Relaxed structures from a DFT study of N2 adsorbed on Ge(100)-(2×1), with one H on each dimer atom

They can include metastable forms and reference structures, such as a clean host or a free molecule. Learned potentials proposed many of the starting structures, and made any amorphous part.

A slab (Ge56H24N2), relaxed in r2SCAN+rVV10 with the first 32 atoms held:
82
Lattice="11.3135 0 0 0 11.3135 0 0 0 28" pbc="T T F"
H 3.677 0.849 5.007
H 9.331 0.846 5
H 4.808 1.98 5.007
H 10.467 1.982 5
H 0.846 3.674 5
H 6.505 3.677 5.007
H 1.982 4.811 5
H 7.637 4.808 5.007
H 3.674 6.503 5
H 9.334 6.505 5.007
H 4.811 7.639 5
H 10.465 7.637 5.007
H 0.849 9.334 5.007
H 6.503 9.331 5
H 1.98 10.465 5.007
H 7.639 10.467 5
Ge 2.828 0 5.937
Ge 8.485 0 5.937
Ge 0 2.828 5.937
Ge 5.657 2.828 5.937
Ge 2.828 5.657 5.937
Ge 8.485 5.657 5.937
Ge 0 8.485 5.937
Ge 5.657 8.485 5.937
Ge 1.414 1.414 7.352
Ge 7.071 1.414 7.352
Ge 4.243 4.243 7.352
Ge 9.899 4.243 7.352
Ge 1.414 7.071 7.352
Ge 7.071 7.071 7.352
Ge 4.243 9.899 7.352
Ge 9.899 9.899 7.352
Ge 11.291 0.022 8.758
Ge 8.507 2.806 8.758
Ge 2.806 2.852 8.758
Ge 0.023 5.635 8.758
Ge 5.634 5.679 8.758
Ge 2.85 8.462 8.758
Ge 8.463 8.507 8.758
Ge 5.679 11.292 8.758
Ge 4.243 1.416 10.082
Ge 7.069 4.242 10.083
Ge 9.901 7.072 10.083
Ge 1.414 9.898 10.083
Ge 9.9 1.415 10.252
Ge 1.417 4.245 10.255
Ge 4.24 7.069 10.255
Ge 7.07 9.899 10.253
Ge 2.828 0 11.441
Ge 5.655 2.83 11.447
Ge 8.485 5.657 11.441
Ge 0.002 8.483 11.447
Ge 8.485 0 11.71
Ge 0.002 2.83 11.711
Ge 2.828 5.657 11.723
Ge 5.655 8.483 11.711
Ge 1.498 1.333 12.998
Ge 6.99 1.496 12.998
Ge 4.327 4.159 13.011
Ge 9.818 4.326 12.998
Ge 7.153 6.987 12.998
Ge 1.331 7.155 13.011
Ge 9.981 9.818 12.998
Ge 4.159 9.982 12.998
Ge 5.129 0.527 14.257
Ge 3.363 2.288 14.26
Ge 7.959 3.356 14.257
Ge 6.197 5.122 14.26
Ge 10.774 6.191 14.26
Ge 9.012 7.957 14.257
Ge 2.294 9.026 14.26
Ge 0.528 10.787 14.257
H 5.505 0.148 15.7
H 2.984 2.645 15.707
H 8.337 2.98 15.7
H 5.842 5.501 15.708
H 11.13 5.813 15.708
H 8.633 8.333 15.7
H 2.673 8.67 15.708
H 0.152 11.166 15.7
N 2.841 5.669 16.047
N 2.814 5.643 17.14

A slab (Ge56H24N2), relaxed in r2SCAN+rVV10 with the first 32 atoms held:
82
Lattice="11.3135 0 0 0 11.3135 0 0 0 28" pbc="T T F"
H 3.677 0.849 5.007
H 9.331 0.846 5
H 4.808 1.98 5.007
H 10.467 1.982 5
H 0.846 3.674 5
H 6.505 3.677 5.007
H 1.982 4.811 5
H 7.637 4.808 5.007
H 3.674 6.503 5
H 9.334 6.505 5.007
H 4.811 7.639 5
H 10.465 7.637 5.007
H 0.849 9.334 5.007
H 6.503 9.331 5
H 1.98 10.465 5.007
H 7.639 10.467 5
Ge 2.828 0 5.937
Ge 8.485 0 5.937
Ge 0 2.828 5.937
Ge 5.657 2.828 5.937
Ge 2.828 5.657 5.937
Ge 8.485 5.657 5.937
Ge 0 8.485 5.937
Ge 5.657 8.485 5.937
Ge 1.414 1.414 7.352
Ge 7.071 1.414 7.352
Ge 4.243 4.243 7.352
Ge 9.899 4.243 7.352
Ge 1.414 7.071 7.352
Ge 7.071 7.071 7.352
Ge 4.243 9.899 7.352
Ge 9.899 9.899 7.352
Ge 11.291 0.022 8.758
Ge 8.507 2.807 8.758
Ge 2.806 2.85 8.757
Ge 0.022 5.635 8.758
Ge 5.635 5.68 8.758
Ge 2.851 8.463 8.758
Ge 8.462 8.507 8.758
Ge 5.679 11.29 8.758
Ge 4.242 1.413 10.083
Ge 7.072 4.244 10.083
Ge 9.898 7.07 10.083
Ge 1.416 9.9 10.083
Ge 9.899 1.414 10.252
Ge 1.415 4.243 10.252
Ge 4.245 7.073 10.255
Ge 7.068 9.897 10.255
Ge 5.657 2.828 11.441
Ge 8.483 5.658 11.447
Ge 0 8.485 11.441
Ge 2.83 11.312 11.447
Ge 0 2.828 11.71
Ge 2.83 5.658 11.711
Ge 5.657 8.485 11.723
Ge 8.483 11.312 11.711
Ge 1.496 1.333 12.999
Ge 6.987 1.496 12.998
Ge 4.326 4.161 12.998
Ge 9.818 4.324 12.999
Ge 7.154 6.987 13.012
Ge 1.332 7.154 12.998
Ge 9.981 9.816 12.998
Ge 4.159 9.983 13.011
Ge 5.122 0.54 14.26
Ge 3.356 2.302 14.257
Ge 7.957 3.355 14.257
Ge 6.191 5.116 14.261
Ge 10.787 6.185 14.257
Ge 9.025 7.951 14.26
Ge 2.288 9.02 14.261
Ge 0.526 10.786 14.257
H 5.501 0.185 15.708
H 2.98 2.68 15.7
H 8.333 2.976 15.7
H 5.812 5.473 15.708
H 11.165 5.809 15.7
H 8.669 8.33 15.708
H 2.644 8.641 15.708
H 0.148 11.162 15.7
N 5.656 8.487 16.047
N 5.657 8.482 17.14

A slab (Ge56H24N2), relaxed in r2SCAN+rVV10 with the first 32 atoms held:
82
Lattice="11.3135 0 0 0 11.3135 0 0 0 28" pbc="T T F"
H 3.677 0.849 5.007
H 9.331 0.846 5
H 4.808 1.98 5.007
H 10.467 1.982 5
H 0.846 3.674 5
H 6.505 3.677 5.007
H 1.982 4.811 5
H 7.637 4.808 5.007
H 3.674 6.503 5
H 9.334 6.505 5.007
H 4.811 7.639 5
H 10.465 7.637 5.007
H 0.849 9.334 5.007
H 6.503 9.331 5
H 1.98 10.465 5.007
H 7.639 10.467 5
Ge 2.828 0 5.937
Ge 8.485 0 5.937
Ge 0 2.828 5.937
Ge 5.657 2.828 5.937
Ge 2.828 5.657 5.937
Ge 8.485 5.657 5.937
Ge 0 8.485 5.937
Ge 5.657 8.485 5.937
Ge 1.414 1.414 7.352
Ge 7.071 1.414 7.352
Ge 4.243 4.243 7.352
Ge 9.899 4.243 7.352
Ge 1.414 7.071 7.352
Ge 7.071 7.071 7.352
Ge 4.243 9.899 7.352
Ge 9.899 9.899 7.352
Ge 11.29 0.022 8.758
Ge 8.507 2.806 8.758
Ge 2.807 2.851 8.758
Ge 0.023 5.634 8.758
Ge 5.635 5.678 8.758
Ge 2.851 8.462 8.758
Ge 8.463 8.508 8.758
Ge 5.679 11.292 8.758
Ge 4.244 1.415 10.085
Ge 7.07 4.241 10.085
Ge 9.9 7.072 10.081
Ge 1.414 9.899 10.08
Ge 9.898 1.414 10.254
Ge 1.416 4.242 10.254
Ge 4.243 7.069 10.254
Ge 7.071 9.901 10.254
Ge 2.827 -0.001 11.44
Ge 8.486 5.658 11.44
Ge 0 8.485 11.443
Ge 5.657 2.828 11.451
Ge 8.484 0.001 11.716
Ge 0 2.828 11.711
Ge 2.83 5.655 11.716
Ge 5.657 8.485 11.711
Ge 1.497 1.33 12.998
Ge 6.988 1.497 13.012
Ge 4.326 4.159 13.011
Ge 9.817 4.326 12.997
Ge 7.155 6.988 12.998
Ge 1.331 7.154 13.001
Ge 9.982 9.816 13.001
Ge 4.159 9.982 12.997
Ge 5.121 0.526 14.263
Ge 3.356 2.292 14.263
Ge 7.96 3.364 14.263
Ge 6.193 5.129 14.263
Ge 10.782 6.187 14.258
Ge 9.017 7.953 14.259
Ge 2.297 9.017 14.258
Ge 0.532 10.782 14.259
H 5.492 0.128 15.701
H 2.961 2.665 15.702
H 8.357 2.993 15.702
H 5.82 5.523 15.702
H 11.158 5.808 15.701
H 8.638 8.33 15.701
H 2.677 8.641 15.701
H 0.156 11.161 15.702
N 5.67 2.805 17.166
N 5.625 2.818 18.258
